Relaxed structures from a DFT study of one He atom in porous organosilicate glass (SiCOH) with two methyl groups to three Si (modelled as Si27C18O45H54)

They can include metastable forms, forms that only their symmetry keeps from distorting, and reference structures, such as a clean host or a free molecule. Many lattices were held, and may come from another functional. Learned potentials proposed many of the starting structures, and made any amorphous part.

A cell of the film with one added He (18 C, 54 H, 1 He, 45 O and 27 Si atoms), relaxed in r2SCAN+rVV10:
145
Lattice="13.2797 -0.2623 0.3669 -0.2554 13.3476 0.0317 0.3638 0.0324 12.6453" pbc="T T T"
Si 6.666 3.289 0.291
O 10.148 1.571 0.418
O 3.385 0.476 0.528
O 8.258 3.395 0.535
O 4.2 6.515 0.609
O 5.026 9 0.643
Si 3.715 8.05 0.709
O 6.715 10.99 0.71
Si 11.998 4.67 0.976
Si 12.092 12.343 1.03
Si 7.443 12.371 1.084
He 8.318 7.193 1.183
O 11.668 8.348 1.157
Si 9.543 2.775 1.298
H 1.357 2.509 1.4
O 10.661 3.908 1.495
O 6.592 0.092 1.555
O 5.965 2.642 1.599
H 12.528 1.319 1.715
H 0.642 5.976 1.71
H 2.899 3.276 1.784
O 12.022 10.9 1.754
Si 3.052 0.864 2.068
C 2.202 2.489 2.094
O 2.926 8.236 2.094
O 0.556 9.345 2.056
C 12.372 0.362 2.221
Si 12.263 9.388 2.239
O 8.525 12.109 2.254
C 13.004 5.218 2.414
Si 5.974 1.278 2.467
H 11.409 0.415 2.738
O 9.118 2.21 2.745
H 0.012 4.632 2.676
O 1.939 13.035 2.814
O 4.465 0.932 2.894
H 13.164 0.214 2.958
H 12.436 5.926 3.027
Si 1.863 9.082 2.981
H 1.836 2.735 3.096
O 2.549 10.51 3.354
O 11.499 9.148 3.644
O 6.844 1.459 3.818
Si 8.579 11.995 3.882
Si 2.061 11.92 3.997
Si 8.446 1.633 4.104
H 6.917 10.211 4.164
H 6.152 11.8 4.163
H 1.023 7.157 4.254
O 9.872 11.124 4.281
O 9.055 0.159 4.431
C 1.434 8.14 4.502
C 7.024 11.241 4.519
O 0.558 11.709 4.575
H 11.69 -0.002 4.863
H 8.856 8.193 4.867
Si 10.675 9.836 4.863
H 4.248 12.452 4.987
H 2.319 7.99 5.129
H 0.687 8.684 5.089
H 8.307 3.756 5.301
C 3.213 12.437 5.335
C 8.733 2.77 5.51
C 9.548 8.595 5.613
H 6.992 11.234 5.613
H 3.231 0.095 5.663
H 9.804 2.894 5.694
C 12.112 -0.086 5.865
H 12.797 0.757 6.02
H 10.122 7.758 6.023
O 11.708 10.388 5.995
Si 12.728 11.653 6.11
H 3.137 11.746 6.181
H 8.272 2.384 6.423
H 8.962 9.031 6.427
H 11.295 0.009 6.583
O 0.183 11.846 7.198
H 1.854 1.316 7.384
H 10.25 1.891 7.924
H 11.734 2.851 7.862
H 3.033 3.861 8.032
H 2.954 0.149 8.144
C 1.997 0.666 8.255
H 6.23 0.803 8.277
C 10.988 2.418 8.536
H 4.481 4.754 8.503
Si 0.341 12.834 8.481
H 7.047 2.341 8.608
H 0.361 4.698 8.626
C 3.461 4.502 8.81
H 2.881 5.428 8.838
H 1.19 8.984 8.91
O 12.475 0.035 8.973
C 6.792 1.363 9.03
H 10.469 3.236 9.047
H 2.067 1.296 9.147
H 7.728 0.833 9.236
H 2.407 7.717 9.155
H 2.88 9.422 9.171
C 2.094 8.718 9.468
Si 11.731 1.248 9.745
O 0.566 11.903 9.793
H 6.263 5.942 9.905
C 13.333 4.679 10.015
H 12.267 4.926 10
H 0.59 5.842 9.965
H 11.467 7.65 10.137
H 5.004 7.164 10.165
H 5.358 9.77 10.236
O 4.415 2.323 10.323
H 6.398 11.205 10.341
Si 3.457 3.626 10.436
O 10.52 0.616 10.635
Si 5.833 1.57 10.583
H 7.074 9.599 10.645
O 12.817 1.963 10.726
C 5.802 6.597 10.652
O 1.955 3.145 10.827
Si 0.376 3.543 10.812
C 6.188 10.226 10.784
H 11.583 9.256 10.878
H 6.568 7.303 10.985
C 11.307 8.212 11.063
O 2.779 12.455 11.084
O 5.472 0.112 11.211
Si 1.283 11.849 11.237
H 10.239 8.186 11.299
Si 1.791 8.807 11.284
O 6.739 2.418 11.632
O 4.02 4.576 11.627
O 0.613 7.782 11.732
O 1.328 10.306 11.709
Si 5.186 5.613 12.085
O 3.151 8.421 12.07
Si 3.997 12.814 12.089
Si 10.327 0.253 12.195
Si 12.294 7.52 12.45
O 0.498 12.699 12.356
O 8.58 13.002 12.437
Si 5.786 10.431 12.57
O 13.215 3.674 12.69
O 6.436 4.798 12.723
O 11.884 5.971 12.72
O 11.164 12.511 12.689
O 4.527 11.449 12.771

A cell of the film with one added He (18 C, 54 H, 1 He, 45 O and 27 Si atoms), relaxed in r2SCAN+rVV10:
145
Lattice="13.2797 -0.2623 0.3669 -0.2554 13.3476 0.0317 0.3638 0.0324 12.6453" pbc="T T T"
Si 6.665 3.289 0.294
O 10.143 1.566 0.414
O 3.379 0.474 0.53
O 8.255 3.393 0.543
O 4.2 6.513 0.61
O 5.026 8.998 0.641
Si 3.715 8.049 0.709
O 6.71 10.991 0.716
Si 12.001 4.663 0.977
Si 12.087 12.338 1.025
Si 7.441 12.372 1.082
O 11.669 8.339 1.16
Si 9.543 2.769 1.3
H 1.362 2.515 1.401
O 10.663 3.9 1.494
O 6.593 0.098 1.551
O 5.959 2.645 1.6
H 12.527 1.313 1.71
H 0.642 5.97 1.714
O 12.017 10.894 1.747
H 2.906 3.276 1.787
Si 3.051 0.865 2.071
C 2.205 2.492 2.096
O 2.928 8.236 2.096
O 0.557 9.347 2.054
C 12.369 0.356 2.217
Si 12.263 9.384 2.237
O 8.524 12.113 2.252
C 13.004 5.212 2.417
Si 5.973 1.28 2.467
H 11.405 0.411 2.734
O 9.123 2.203 2.747
H 0.011 4.627 2.68
O 1.936 13.039 2.818
O 4.466 0.928 2.895
H 13.161 0.207 2.954
H 12.435 5.922 3.027
Si 1.863 9.084 2.981
H 1.839 2.739 3.098
O 2.55 10.513 3.353
O 11.501 9.148 3.644
O 6.844 1.461 3.817
Si 8.576 11.993 3.88
Si 2.057 11.921 3.998
Si 8.446 1.63 4.105
H 6.909 10.21 4.154
H 6.149 11.801 4.156
H 1.021 7.161 4.254
O 9.869 11.12 4.277
O 9.051 0.155 4.434
C 1.433 8.144 4.502
C 7.019 11.239 4.512
O 0.554 11.706 4.573
H 11.69 0 4.863
H 8.853 8.193 4.868
Si 10.674 9.835 4.862
H 4.242 12.452 4.993
H 2.317 7.994 5.13
H 0.685 8.689 5.088
H 8.31 3.754 5.3
C 3.206 12.438 5.339
C 8.735 2.768 5.51
C 9.548 8.593 5.612
H 6.985 11.229 5.606
H 3.224 0.096 5.665
H 9.806 2.891 5.695
C 12.112 -0.085 5.865
H 12.796 0.757 6.022
H 10.122 7.755 6.02
O 11.703 10.39 5.995
Si 12.726 11.653 6.109
H 3.129 11.748 6.186
H 8.273 2.384 6.424
H 8.964 9.029 6.429
H 11.294 0.01 6.583
O 0.184 11.846 7.195
H 1.859 1.314 7.387
H 10.253 1.888 7.922
H 11.739 2.844 7.857
H 3.035 3.86 8.031
H 2.957 0.144 8.148
C 2 0.662 8.257
H 6.234 0.789 8.286
C 10.992 2.415 8.532
H 4.482 4.755 8.503
Si 0.343 12.831 8.48
H 7.054 2.327 8.61
H 0.363 4.696 8.627
C 3.462 4.501 8.81
H 2.881 5.426 8.838
H 1.193 8.98 8.909
O 12.478 0.032 8.974
C 6.796 1.352 9.037
H 10.475 3.235 9.04
H 7.731 0.82 9.248
H 2.068 1.291 9.151
H 2.41 7.715 9.158
H 2.881 9.42 9.174
C 2.096 8.716 9.469
Si 11.732 1.246 9.744
O 0.567 11.897 9.79
H 6.261 5.95 9.902
C 13.335 4.677 10.017
H 12.269 4.924 10.002
H 0.592 5.839 9.968
H 11.452 7.635 10.143
H 5 7.169 10.17
H 5.359 9.78 10.234
O 4.419 2.321 10.322
H 6.399 11.214 10.348
Si 3.459 3.624 10.436
O 10.519 0.614 10.631
Si 5.835 1.567 10.587
H 7.074 9.607 10.645
O 12.816 1.961 10.727
He 9.234 5.128 10.712
C 5.801 6.601 10.653
O 1.958 3.141 10.825
Si 0.379 3.54 10.812
C 6.189 10.233 10.786
H 11.571 9.244 10.877
H 6.566 7.309 10.986
C 11.297 8.2 11.068
O 2.777 12.451 11.086
O 5.47 0.11 11.217
Si 1.281 11.844 11.236
H 10.23 8.174 11.309
Si 1.788 8.804 11.284
O 6.74 2.416 11.635
O 4.022 4.575 11.626
O 0.61 7.778 11.729
O 1.323 10.302 11.71
Si 5.187 5.613 12.084
O 3.148 8.42 12.073
Si 3.993 12.812 12.092
Si 10.323 0.249 12.19
O 0.494 12.696 12.352
O 8.576 12.997 12.431
Si 12.292 7.513 12.452
Si 5.783 10.432 12.572
O 13.221 3.669 12.692
O 6.439 4.799 12.721
O 11.884 5.963 12.721
O 11.159 12.506 12.684
O 4.523 11.447 12.776

A cell of the film with one added He (18 C, 54 H, 1 He, 45 O and 27 Si atoms), relaxed in r2SCAN+rVV10:
145
Lattice="13.2797 -0.2623 0.3669 -0.2554 13.3476 0.0317 0.3638 0.0324 12.6453" pbc="T T T"
Si 6.669 3.3 0.287
O 10.144 1.576 0.416
O 3.385 0.479 0.509
O 8.261 3.409 0.532
O 4.202 6.524 0.602
O 5.036 9.006 0.627
Si 3.721 8.062 0.696
O 6.72 11 0.702
Si 12.007 4.664 0.978
Si 12.09 12.344 1.005
Si 7.449 12.382 1.067
O 11.689 8.326 1.176
Si 9.542 2.782 1.296
H 1.354 2.507 1.384
O 6.599 0.106 1.535
O 10.664 3.91 1.495
O 5.969 2.655 1.596
H 12.524 1.314 1.712
H 0.652 5.963 1.717
O 12.003 10.895 1.715
H 2.895 3.277 1.765
Si 3.053 0.865 2.05
O 0.572 9.389 2.046
C 2.2 2.489 2.077
O 2.933 8.255 2.081
He 8.504 8.272 2.138
C 12.366 0.352 2.208
Si 12.272 9.398 2.232
O 8.535 12.126 2.236
C 13.01 5.21 2.418
Si 5.976 1.285 2.454
H 11.401 0.4 2.723
O 9.113 2.218 2.742
H 0.012 4.624 2.683
O 1.942 13.035 2.796
H 13.156 0.196 2.946
O 4.467 0.934 2.874
H 12.443 5.922 3.026
Si 1.873 9.101 2.973
H 1.835 2.734 3.079
O 2.569 10.52 3.364
O 11.519 9.166 3.644
O 6.84 1.456 3.809
Si 8.583 11.999 3.863
Si 2.067 11.933 3.991
Si 8.441 1.634 4.098
H 6.919 10.21 4.118
H 6.156 11.799 4.145
H 1.013 7.17 4.223
O 9.878 11.132 4.261
O 9.053 0.161 4.423
C 1.431 8.147 4.482
C 7.028 11.235 4.489
O 0.562 11.719 4.564
H 11.7 0.023 4.853
H 8.864 8.202 4.876
Si 10.684 9.852 4.856
H 4.246 12.49 4.986
H 2.313 7.984 5.11
H 0.686 8.692 5.072
H 8.291 3.752 5.301
C 3.21 12.47 5.329
C 8.723 2.769 5.507
H 3.219 0.129 5.649
C 9.561 8.61 5.614
H 6.998 11.209 5.583
H 9.793 2.898 5.693
C 12.126 -0.062 5.853
H 12.814 0.777 6.005
H 10.138 7.777 6.027
O 11.708 10.414 5.991
Si 12.735 11.673 6.099
H 3.136 11.784 6.18
H 8.263 2.377 6.42
H 8.979 9.051 6.429
H 11.311 0.036 6.574
O 0.192 11.867 7.185
H 1.848 1.341 7.387
H 11.763 2.852 7.837
H 10.266 1.914 7.905
H 3.034 3.866 8.028
H 2.95 0.172 8.14
C 1.992 0.687 8.255
H 6.251 0.81 8.273
C 11.011 2.436 8.514
H 4.478 4.765 8.497
Si 0.341 12.848 8.474
H 7.065 2.35 8.605
H 0.367 4.713 8.634
C 3.46 4.509 8.806
H 2.876 5.433 8.835
H 1.194 8.98 8.896
O 12.47 0.039 8.97
C 6.808 1.374 9.028
H 10.502 3.266 9.016
H 2.411 7.714 9.146
H 7.743 0.844 9.24
H 2.061 1.311 9.15
H 2.884 9.419 9.157
C 2.098 8.716 9.456
Si 11.734 1.264 9.732
O 0.568 11.91 9.781
H 6.26 5.957 9.895
C 13.342 4.69 10.024
H 12.277 4.939 10.014
H 0.602 5.849 9.979
H 4.992 7.169 10.159
H 11.453 7.675 10.154
H 5.385 9.779 10.217
O 4.425 2.332 10.313
H 6.421 11.215 10.333
Si 3.462 3.632 10.431
O 10.511 0.651 10.619
Si 5.842 1.579 10.575
C 5.796 6.608 10.644
H 7.098 9.611 10.64
O 12.823 1.971 10.717
O 1.963 3.146 10.825
Si 0.384 3.546 10.812
C 6.21 10.235 10.773
H 11.56 9.27 10.92
H 6.557 7.32 10.975
C 11.298 8.22 11.09
O 2.784 12.456 11.066
O 5.477 0.118 11.196
Si 1.288 11.852 11.223
H 10.233 8.179 11.339
Si 1.795 8.81 11.271
O 6.742 2.424 11.631
O 4.023 4.582 11.623
O 0.62 7.785 11.724
O 1.329 10.309 11.693
Si 5.188 5.622 12.077
O 3.158 8.431 12.057
Si 4.002 12.817 12.071
Si 10.327 0.269 12.176
O 0.506 12.701 12.345
O 8.583 13.008 12.415
Si 12.304 7.516 12.457
Si 5.795 10.438 12.556
O 13.222 3.665 12.694
O 6.44 4.809 12.714
O 11.898 5.965 12.717
O 11.173 12.528 12.65
O 4.534 11.453 12.754

A cell of the film with one added He (18 C, 54 H, 1 He, 45 O and 27 Si atoms), relaxed in r2SCAN+rVV10:
145
Lattice="13.2797 -0.2623 0.3669 -0.2554 13.3476 0.0317 0.3638 0.0324 12.6453" pbc="T T T"
Si 6.667 3.292 0.292
O 10.144 1.569 0.419
O 3.383 0.476 0.53
O 8.259 3.4 0.536
O 4.196 6.512 0.612
O 5.031 8.996 0.638
Si 3.717 8.051 0.71
O 6.711 10.992 0.711
Si 12.003 4.669 0.973
Si 12.089 12.34 1.026
Si 7.441 12.373 1.082
O 11.674 8.34 1.161
Si 9.544 2.777 1.297
H 1.363 2.518 1.4
O 10.665 3.907 1.49
O 6.592 0.097 1.551
O 5.968 2.648 1.602
H 12.525 1.315 1.714
H 0.643 5.977 1.711
O 12.018 10.896 1.747
H 2.906 3.28 1.785
Si 3.053 0.868 2.07
C 2.207 2.495 2.094
O 2.933 8.242 2.096
O 0.561 9.352 2.054
C 12.368 0.357 2.219
Si 12.266 9.386 2.238
O 8.523 12.111 2.253
C 13.006 5.218 2.413
Si 5.976 1.282 2.467
H 11.404 0.41 2.736
O 9.12 2.215 2.746
H 0.014 4.633 2.676
O 1.938 13.042 2.818
O 4.468 0.935 2.894
H 13.16 0.208 2.957
H 12.436 5.926 3.024
Si 1.866 9.088 2.981
H 1.841 2.742 3.096
O 2.551 10.517 3.356
O 11.504 9.149 3.644
O 6.847 1.458 3.817
Si 8.58 11.996 3.88
Si 2.059 11.925 3.999
Si 8.449 1.634 4.103
H 6.911 10.218 4.168
H 6.154 11.81 4.166
H 1.023 7.163 4.251
O 9.872 11.122 4.276
O 9.061 0.16 4.428
C 1.435 8.146 4.501
C 7.024 11.248 4.521
O 0.555 11.713 4.575
H 11.687 0.004 4.868
H 8.855 8.194 4.865
Si 10.677 9.836 4.861
H 4.244 12.459 4.993
H 2.318 7.994 5.129
H 0.687 8.69 5.087
H 8.307 3.754 5.306
C 3.208 12.445 5.339
C 8.735 2.768 5.512
C 9.55 8.594 5.609
H 6.994 11.243 5.615
H 3.225 0.103 5.665
H 9.806 2.894 5.697
C 12.109 -0.083 5.869
H 12.793 0.759 6.027
H 10.124 7.754 6.015
O 11.706 10.391 5.994
Si 12.726 11.656 6.11
H 3.132 11.754 6.186
H 8.275 2.378 6.425
H 8.967 9.027 6.427
H 11.291 0.009 6.587
O 0.182 11.848 7.197
H 1.857 1.318 7.387
H 10.251 1.891 7.925
H 11.735 2.85 7.859
H 3.035 3.856 8.032
H 2.954 0.148 8.146
C 1.998 0.666 8.256
H 6.243 0.78 8.29
C 10.99 2.419 8.535
H 4.483 4.75 8.501
Si 0.34 12.835 8.481
H 7.063 2.319 8.611
H 0.37 4.697 8.626
C 3.464 4.497 8.81
H 2.883 5.423 8.838
He 9.446 11.37 8.828
H 1.198 8.985 8.908
O 12.475 0.036 8.975
C 6.803 1.346 9.041
H 10.472 3.239 9.043
H 2.067 1.294 9.15
H 2.412 7.716 9.158
H 2.888 9.42 9.172
H 7.737 0.814 9.255
C 2.1 8.718 9.469
Si 11.731 1.25 9.745
O 0.567 11.902 9.792
H 6.246 5.958 9.898
C 13.341 4.678 10.015
H 12.275 4.926 10
H 0.599 5.84 9.966
H 11.468 7.658 10.139
H 4.982 7.171 10.174
H 5.357 9.783 10.231
O 4.422 2.319 10.321
H 6.397 11.217 10.346
Si 3.461 3.62 10.435
O 10.518 0.621 10.634
Si 5.838 1.565 10.587
H 7.072 9.609 10.64
O 12.817 1.964 10.727
C 5.787 6.605 10.653
O 1.96 3.137 10.825
Si 0.382 3.541 10.811
C 6.187 10.235 10.783
H 11.589 9.261 10.883
H 6.55 7.315 10.985
C 11.312 8.217 11.066
O 2.779 12.454 11.086
O 5.473 0.109 11.218
Si 1.283 11.848 11.237
H 10.244 8.193 11.305
Si 1.793 8.807 11.284
O 6.74 2.416 11.637
O 4.021 4.571 11.627
O 0.617 7.78 11.73
O 1.326 10.305 11.709
Si 5.183 5.613 12.084
O 3.153 8.424 12.073
Si 3.996 12.811 12.093
Si 10.325 0.253 12.192
Si 12.299 7.519 12.45
O 0.497 12.699 12.355
O 8.577 13 12.433
Si 5.784 10.431 12.569
O 13.223 3.674 12.69
O 6.437 4.801 12.718
O 11.888 5.969 12.715
O 11.162 12.509 12.683
O 4.523 11.445 12.776

A cell of the film with one added He (18 C, 54 H, 1 He, 45 O and 27 Si atoms), relaxed in r2SCAN+rVV10:
145
Lattice="13.2797 -0.2623 0.3669 -0.2554 13.3476 0.0317 0.3638 0.0324 12.6453" pbc="T T T"
O 4.169 11.41 0.156
Si 6.687 3.287 0.322
O 10.159 1.558 0.448
O 3.393 0.472 0.551
O 8.278 3.393 0.568
O 4.223 6.507 0.635
Si 3.732 8.042 0.732
O 5.041 8.994 0.664
O 6.722 10.991 0.737
Si 12.021 4.657 0.997
Si 12.104 12.328 1.044
Si 7.456 12.372 1.099
O 11.68 8.33 1.177
Si 9.563 2.766 1.328
H 1.377 2.511 1.428
O 10.686 3.894 1.52
O 6.612 0.102 1.567
O 5.983 2.65 1.634
He 8.463 6.489 1.635
H 12.547 1.302 1.733
H 0.662 5.975 1.722
H 2.92 3.274 1.813
O 12.032 10.883 1.764
Si 3.068 0.861 2.093
C 2.221 2.488 2.122
O 2.943 8.228 2.117
O 0.569 9.333 2.071
C 12.388 0.344 2.238
Si 12.276 9.373 2.254
O 8.541 12.111 2.268
C 13.028 5.213 2.431
Si 5.992 1.278 2.49
H 0.043 4.632 2.696
H 11.424 0.4 2.755
O 9.14 2.205 2.777
O 1.954 13.034 2.84
O 4.484 0.925 2.914
H 13.179 0.192 2.975
H 12.46 5.922 3.043
Si 1.875 9.075 2.999
H 1.856 2.733 3.124
O 2.559 10.506 3.369
O 11.514 9.137 3.661
O 6.862 1.449 3.841
Si 8.592 11.986 3.895
Si 2.071 11.913 4.018
Si 8.463 1.622 4.131
H 6.92 10.207 4.154
H 6.165 11.8 4.17
H 1.03 7.155 4.275
O 9.883 11.11 4.292
O 9.07 0.146 4.454
C 1.445 8.137 4.522
C 7.033 11.232 4.521
O 0.567 11.704 4.593
H 11.701 -0.005 4.885
H 8.856 8.197 4.887
Si 10.688 9.826 4.879
H 4.258 12.436 5.011
H 2.329 7.985 5.149
H 0.699 8.684 5.109
H 8.316 3.737 5.338
C 3.223 12.424 5.358
C 8.747 2.753 5.543
C 9.562 8.583 5.628
H 6.998 11.212 5.615
H 3.245 0.082 5.689
H 9.818 2.882 5.727
C 12.121 -0.093 5.888
H 12.804 0.749 6.049
H 10.135 7.735 6.018
O 11.718 10.381 6.011
Si 12.738 11.646 6.128
H 3.146 11.731 6.203
H 8.289 2.36 6.455
H 8.991 9.012 6.457
H 11.3 -0.003 6.604
O 0.195 11.837 7.215
H 1.87 1.305 7.402
H 10.28 1.887 7.943
H 11.768 2.839 7.88
H 3.059 3.846 8.055
H 2.969 0.137 8.162
C 2.012 0.655 8.273
H 6.272 0.781 8.317
H 4.505 4.743 8.523
Si 0.357 12.822 8.499
H 7.089 2.32 8.647
C 11.02 2.413 8.555
H 0.391 4.688 8.65
C 3.485 4.49 8.831
H 2.904 5.416 8.855
H 1.211 8.964 8.929
O 12.492 0.022 9
C 6.829 1.345 9.072
H 10.505 3.235 9.061
H 2.082 1.284 9.165
H 2.429 7.699 9.18
H 2.901 9.405 9.19
H 7.763 0.814 9.288
C 2.115 8.701 9.489
Si 11.754 1.242 9.768
O 0.587 11.887 9.808
H 6.285 5.953 9.927
C 13.362 4.669 10.039
H 12.296 4.917 10.022
H 0.619 5.832 9.99
H 5.02 7.168 10.195
H 11.477 7.632 10.157
O 4.445 2.316 10.346
H 5.369 9.782 10.255
H 6.413 11.213 10.372
Si 3.484 3.618 10.459
Si 5.859 1.56 10.616
O 10.538 0.621 10.657
O 12.843 1.953 10.748
C 5.822 6.601 10.678
H 7.084 9.603 10.667
Si 0.403 3.533 10.835
C 6.199 10.231 10.809
O 1.983 3.135 10.851
H 11.592 9.239 10.895
H 6.584 7.31 11.014
C 11.319 8.194 11.083
O 2.794 12.449 11.105
O 5.488 0.103 11.242
H 10.251 8.167 11.322
Si 1.809 8.794 11.304
Si 1.3 11.836 11.254
O 4.046 4.572 11.648
O 6.759 2.406 11.67
O 1.348 10.294 11.727
O 0.628 7.772 11.75
Si 5.21 5.61 12.107
O 3.167 8.407 12.094
Si 4.008 12.808 12.115
Si 10.341 0.247 12.214
O 0.509 12.685 12.37
O 8.592 12.993 12.447
Si 12.309 7.505 12.468
Si 5.795 10.429 12.595
O 13.24 3.661 12.714
O 6.462 4.796 12.741
O 11.903 5.955 12.737
O 11.175 12.5 12.703

A cell of the film with one added He (18 C, 54 H, 1 He, 45 O and 27 Si atoms), relaxed in r2SCAN+rVV10:
145
Lattice="13.2797 -0.2623 0.3669 -0.2554 13.3476 0.0317 0.3638 0.0324 12.6453" pbc="T T T"
Si 6.653 3.293 0.285
O 10.135 1.575 0.405
O 3.37 0.473 0.523
O 8.245 3.4 0.531
O 4.187 6.518 0.6
O 5.026 8.999 0.627
Si 3.71 8.057 0.697
O 6.707 10.994 0.7
Si 11.991 4.669 0.97
Si 12.078 12.345 1.015
Si 7.435 12.375 1.072
O 11.671 8.34 1.16
Si 9.532 2.778 1.289
H 1.353 2.516 1.395
O 6.587 0.097 1.546
O 10.65 3.91 1.486
O 5.953 2.645 1.593
H 12.518 1.318 1.707
H 0.638 5.964 1.705
O 12.002 10.899 1.733
H 2.898 3.278 1.778
O 0.557 9.369 2.044
Si 3.043 0.866 2.064
C 2.198 2.494 2.089
O 2.925 8.249 2.083
C 12.358 0.36 2.21
Si 12.261 9.394 2.23
O 8.52 12.11 2.24
C 12.994 5.217 2.409
Si 5.966 1.281 2.46
H 11.395 0.414 2.727
O 9.11 2.209 2.736
H -0.009 4.636 2.682
O 1.929 13.041 2.814
H 13.15 0.207 2.948
O 4.459 0.929 2.886
H 12.431 5.937 3.013
Si 1.861 9.094 2.971
H 1.834 2.742 3.091
O 2.551 10.519 3.354
O 11.504 9.156 3.639
O 6.836 1.462 3.81
Si 8.571 11.991 3.868
Si 2.054 11.926 3.997
Si 8.439 1.631 4.095
H 6.905 10.208 4.143
H 6.143 11.798 4.144
H 1.016 7.164 4.232
O 9.863 11.12 4.269
O 9.045 0.155 4.419
C 1.426 8.146 4.486
C 7.013 11.237 4.5
O 0.55 11.709 4.57
H 11.684 0.004 4.856
H 8.863 8.181 4.856
Si 10.672 9.838 4.855
H 4.238 12.459 4.992
H 2.308 7.993 5.117
H 0.675 8.687 5.073
H 8.327 3.755 5.293
C 3.202 12.447 5.337
C 8.735 2.762 5.503
C 9.551 8.589 5.603
H 6.979 11.228 5.594
H 3.22 0.106 5.661
H 9.807 2.868 5.695
C 12.106 -0.081 5.857
He 12.086 4.903 5.911
H 12.792 0.761 6.014
H 10.13 7.757 6.016
O 11.697 10.395 5.991
Si 12.72 11.657 6.103
H 3.124 11.758 6.185
H 8.262 2.383 6.414
H 8.961 9.023 6.416
H 11.288 0.014 6.575
O 0.175 11.852 7.191
H 1.845 1.323 7.382
H 11.737 2.844 7.842
H 10.244 1.901 7.913
H 3.019 3.859 8.024
H 2.944 0.154 8.14
C 1.987 0.671 8.251
H 6.224 0.792 8.277
C 10.987 2.425 8.52
H 4.466 4.755 8.493
Si 0.331 12.839 8.474
H 7.046 2.33 8.602
H 0.353 4.701 8.62
C 3.447 4.501 8.801
H 2.865 5.427 8.83
H 1.184 8.988 8.899
O 12.465 0.039 8.967
C 6.786 1.356 9.029
H 10.478 3.252 9.025
H 2.056 1.299 9.145
H 2.4 7.72 9.147
H 7.719 0.823 9.241
H 2.874 9.425 9.162
C 2.087 8.722 9.459
Si 11.721 1.254 9.735
O 0.555 11.906 9.785
H 6.25 5.95 9.894
C 13.326 4.681 10.009
H 12.261 4.93 9.995
H 0.585 5.843 9.961
H 11.461 7.66 10.137
H 4.987 7.168 10.159
H 5.349 9.786 10.221
O 4.407 2.324 10.314
H 6.392 11.218 10.333
Si 3.446 3.626 10.428
O 10.504 0.627 10.62
Si 5.823 1.571 10.578
C 5.789 6.602 10.644
H 7.065 9.61 10.628
O 12.804 1.967 10.72
O 1.946 3.143 10.82
Si 0.367 3.545 10.806
C 6.181 10.237 10.771
H 11.578 9.263 10.884
H 6.552 7.31 10.977
C 11.303 8.218 11.065
O 2.77 12.452 11.077
O 5.461 0.114 11.208
Si 1.272 11.85 11.229
H 10.235 8.191 11.303
Si 1.783 8.81 11.274
O 6.727 2.421 11.627
O 4.009 4.578 11.618
O 0.611 7.78 11.724
O 1.311 10.306 11.699
Si 5.174 5.616 12.075
O 3.146 8.433 12.06
Si 3.986 12.813 12.084
Si 10.315 0.259 12.179
O 0.488 12.702 12.347
Si 12.293 7.52 12.447
O 8.568 13.006 12.423
Si 5.779 10.434 12.558
O 13.209 3.673 12.686
O 6.424 4.802 12.716
O 11.879 5.971 12.713
O 11.154 12.518 12.669
O 4.518 11.448 12.766
